Relaxed structures from a DFT study of the aqueous cleavage of the Si-N bond of SiF3-NHSiH3 (a cluster model of silicon nitride) by acetic acid; 3 further explicit waters

They can include metastable forms and fragments. Learned potentials proposed many of the starting structures.

The reactants' complex (2 C, 3 F, 14 H, 1 N, 5 O and 2 Si atoms, singlet), relaxed in B3LYP-D4 in a continuum of water:
27
pbc="F F F"
F -0.445 0.969 -3.965
Si -0.513 0.982 -2.368
F -2.069 1.179 -2.081
F 0.235 2.319 -1.938
N 0.145 -0.356 -1.636
Si -0.422 -2.005 -1.599
O -0.638 -0.302 2.061
C -1.38 0.454 1.434
C -2.825 0.148 1.169
O -0.967 1.593 0.914
O 2.628 0.056 -0.188
O 1.558 2.176 1.114
O 1.761 -1.665 1.695
H 1.059 -0.191 -1.175
H 0.643 -2.916 -2.08
H -0.815 -2.411 -0.231
H -1.6 -2.074 -2.496
H 0.028 1.757 1.058
H -3.21 -0.556 1.916
H -3.428 1.065 1.145
H -2.891 -0.325 0.175
H 2.47 -0.643 0.499
H 3.539 -0.059 -0.499
H 1.894 2.168 2.023
H 2.056 1.459 0.644
H 0.94 -1.158 1.878
H 2.249 -1.665 2.532

The products' complex (2 C, 3 F, 14 H, 1 N, 5 O and 2 Si atoms, singlet), relaxed in B3LYP-D4 in a continuum of water:
27
pbc="F F F"
F -1.38 0.038 0.162
Si -0.744 -0.358 1.615
F 0.86 -0.676 1.634
F -1.051 -2.006 1.275
N 0.796 0.241 -1.952
Si -0.774 -0.141 -2.807
O -0.429 1.358 1.98
C 0.244 2.246 1.297
C 0.343 3.587 1.971
O 0.761 2.023 0.198
O -1.656 -0.407 2.988
O -0.135 -3.686 -0.69
O 2.025 -1.972 -0.788
H 1.463 0.721 -2.569
H -0.402 -0.306 -4.226
H -1.291 -1.393 -2.234
H -1.664 1.015 -2.605
H -2.052 -1.272 3.174
H 0.906 4.297 1.354
H -0.67 3.974 2.162
H 0.835 3.465 2.949
H -0.683 -3.569 -1.481
H 1.985 -1.636 0.123
H 0.677 0.861 -1.115
H -0.562 -3.126 -0.009
H 1.288 -0.624 -1.591
H 1.311 -2.655 -0.817

An intermediate (2 C, 3 F, 14 H, 1 N, 5 O and 2 Si atoms, singlet), relaxed in B3LYP-D4 in a continuum of water:
27
pbc="F F F"
F 0.462 2.698 0.077
Si -0.887 1.716 -0.135
F -1.239 2.457 -1.608
F -1.9 2.754 0.724
N -2.456 0.563 -0.499
Si -2.652 -0.916 0.518
O 1.986 -0.968 -0.039
C 2.06 -1.329 1.142
C 3.11 -2.275 1.638
O 1.223 -0.911 2.062
O 0.086 0.475 -1.078
O -0.553 0.755 1.286
O 0.868 1.02 -3.522
H -3.291 1.155 -0.413
H -3.808 -1.648 -0.056
H -2.974 -0.51 1.897
H -1.445 -1.75 0.403
H -2.431 0.301 -1.491
H 3.718 -1.768 2.405
H 3.75 -2.611 0.815
H 2.626 -3.137 2.121
H 0.819 -0.053 -0.628
H 0.387 0.713 -2.009
H -0.82 1.201 2.102
H 0.53 -0.247 1.693
H 1.261 1.905 -3.596
H 1.57 0.413 -3.809

An intermediate (2 C, 3 F, 14 H, 1 N, 5 O and 2 Si atoms, singlet), relaxed in B3LYP-D4 in a continuum of water:
27
pbc="F F F"
F -2.383 -0.987 -2.468
Si -2.092 -0.312 -1.009
F -3.181 -1.354 -0.268
F -0.836 0.64 -1.742
N -2.881 1.109 -0.485
Si -2.395 2.759 -0.701
O 1.647 -0.431 0.093
C 2.276 0.483 -0.452
C 3.718 0.762 -0.185
O 1.713 1.29 -1.327
O -0.864 -2.845 1.637
O -0.834 -1.089 -0.119
O 1.793 -2.495 2.002
H 1.919 -1.732 1.399
H -3.416 3.599 -0.024
H -1.072 3.051 -0.093
H -2.334 3.16 -2.13
H -3.736 0.967 0.052
H 4.285 0.643 -1.122
H 4.106 0.08 0.58
H 3.834 1.808 0.138
H -1.371 -2.595 2.426
H -0.958 -1.837 0.62
H 0.129 -0.774 -0.117
H 0.759 1.058 -1.476
H 2.08 -2.18 2.873
H 0.096 -2.777 1.896

An intermediate (2 C, 3 F, 14 H, 1 N, 5 O and 2 Si atoms, singlet), relaxed in B3LYP-D4 in a continuum of water:
27
pbc="F F F"
F 2.809 -0.914 0.744
Si 2.091 0.454 -0.04
F 3.551 1.192 -0.033
F 1.392 1.817 -0.77
N 1.59 -0.552 -1.384
Si 1.097 0.071 -2.947
O -1.271 1.788 1.175
C -2.334 1.089 0.858
C -3.612 1.872 0.886
O -2.298 -0.108 0.553
O 0.98 -2.82 1.621
O -0.519 -1.796 -0.179
O 1.075 0.686 1.281
H 2.102 -1.435 -1.444
H 2.051 1.053 -3.517
H 1.026 -1.098 -3.859
H -0.245 0.69 -2.859
H -1.165 -1.088 0.176
H -3.568 2.646 0.102
H -4.472 1.216 0.71
H -3.712 2.388 1.852
H -0.027 -2.244 0.608
H 1.763 -2.253 1.458
H 0.725 -2.648 2.542
H 0.212 -1.31 -0.701
H -0.401 1.267 1.171
H 1.162 0.039 1.997

An intermediate (2 C, 3 F, 14 H, 1 N, 5 O and 2 Si atoms, singlet), relaxed in B3LYP-D4 in a continuum of water:
27
pbc="F F F"
F -0.271 3.263 -0.64
Si -0.4 1.931 -1.572
F -1.965 2.327 -2.003
F 0.101 2.074 -3.122
N 1.462 1.555 -1.117
Si 2.358 0.336 -2.112
O 1.483 0.541 1.619
C 0.937 -0.533 1.853
C 1.219 -1.38 3.056
O 0.03 -1.055 1.036
O -2.601 -2.118 1.361
O -0.799 0.472 -0.926
O -3.27 -0.432 -0.708
H 1.979 2.444 -1.143
H 1.403 -0.706 -2.531
H 3.423 -0.233 -1.259
H 2.929 1.056 -3.267
H 1.482 1.268 -0.117
H 1.961 -0.897 3.702
H 0.284 -1.55 3.611
H 1.589 -2.364 2.726
H -1.669 -1.836 1.444
H -3.012 -1.879 2.207
H -1.764 0.193 -0.93
H -0.194 -0.439 0.269
H -3.568 -0.96 -1.464
H -3.127 -1.08 0.026

An intermediate (2 C, 3 F, 14 H, 1 N, 5 O and 2 Si atoms, singlet), relaxed in B3LYP-D4 in a continuum of water:
27
pbc="F F F"
F -1.296 2.502 0.449
Si -1.42 0.833 0.531
F -0.78 0.815 2.099
F -2.984 0.839 1.146
N -1.386 -1.12 0.578
Si -0.514 -1.934 1.938
O 2.545 0.594 -0.399
C 1.506 1.083 0.195
C 1.749 2.16 1.195
O 0.376 0.621 -0.086
O -0.51 -0.739 -2.936
O -1.909 0.684 -1.118
O 1.922 -1.305 -1.957
H -1.006 -1.453 -0.317
H 0.871 -1.437 1.978
H -0.523 -3.381 1.618
H -1.265 -1.689 3.181
H 2.523 -1.372 -2.715
H 0.958 2.916 1.137
H 1.701 1.702 2.196
H 2.741 2.603 1.05
H 2.29 -0.181 -1.054
H -1.057 -1.511 -3.143
H -1.036 -0.213 -2.275
H -2.148 1.533 -1.516
H -2.367 -1.428 0.565
H 1.017 -1.123 -2.34

An intermediate (2 C, 3 F, 14 H, 1 N, 5 O and 2 Si atoms, singlet), relaxed in B3LYP-D4 in a continuum of water:
27
pbc="F F F"
F 1.896 -0.235 -1.786
Si 0.869 0.109 -0.51
F 2.025 1.051 0.244
F -0.248 0.467 0.739
N 0.208 1.635 -1.49
Si -1.275 2.486 -0.88
O -0.425 -0.84 -1.324
C -1.065 -1.922 -0.983
C -2.291 -2.21 -1.798
O -0.693 -2.665 -0.059
O 1.438 -1.353 0.401
O 0.504 0.979 3.34
O 2.257 -1.037 2.815
H 0.05 1.33 -2.459
H -0.932 3.127 0.401
H -1.601 3.51 -1.898
H -2.364 1.501 -0.776
H 0.98 2.311 -1.562
H -2.737 -3.17 -1.513
H -3.018 -1.397 -1.64
H -2.03 -2.211 -2.867
H 1.79 -1.219 1.356
H 0.701 -2.046 0.413
H 0.883 1.866 3.438
H 0.179 0.943 2.418
H 3.181 -0.744 2.854
H 1.718 -0.264 3.126

A reactant or product on its own (2 C, 3 F, 3 H, 2 O and 1 Si atoms, singlet), relaxed in B3LYP-D4 in a continuum of water:
11
pbc="F F F"
C 1.053 0.707 1.537
C 0.603 -0.194 0.441
O 1.081 -1.255 0.112
O -0.487 0.302 -0.237
Si -1.218 -0.432 -1.49
F -2.413 0.499 -1.927
F -0.257 -0.612 -2.728
F -1.809 -1.843 -1.106
H 0.215 0.876 2.23
H 1.908 0.267 2.063
H 1.325 1.683 1.106
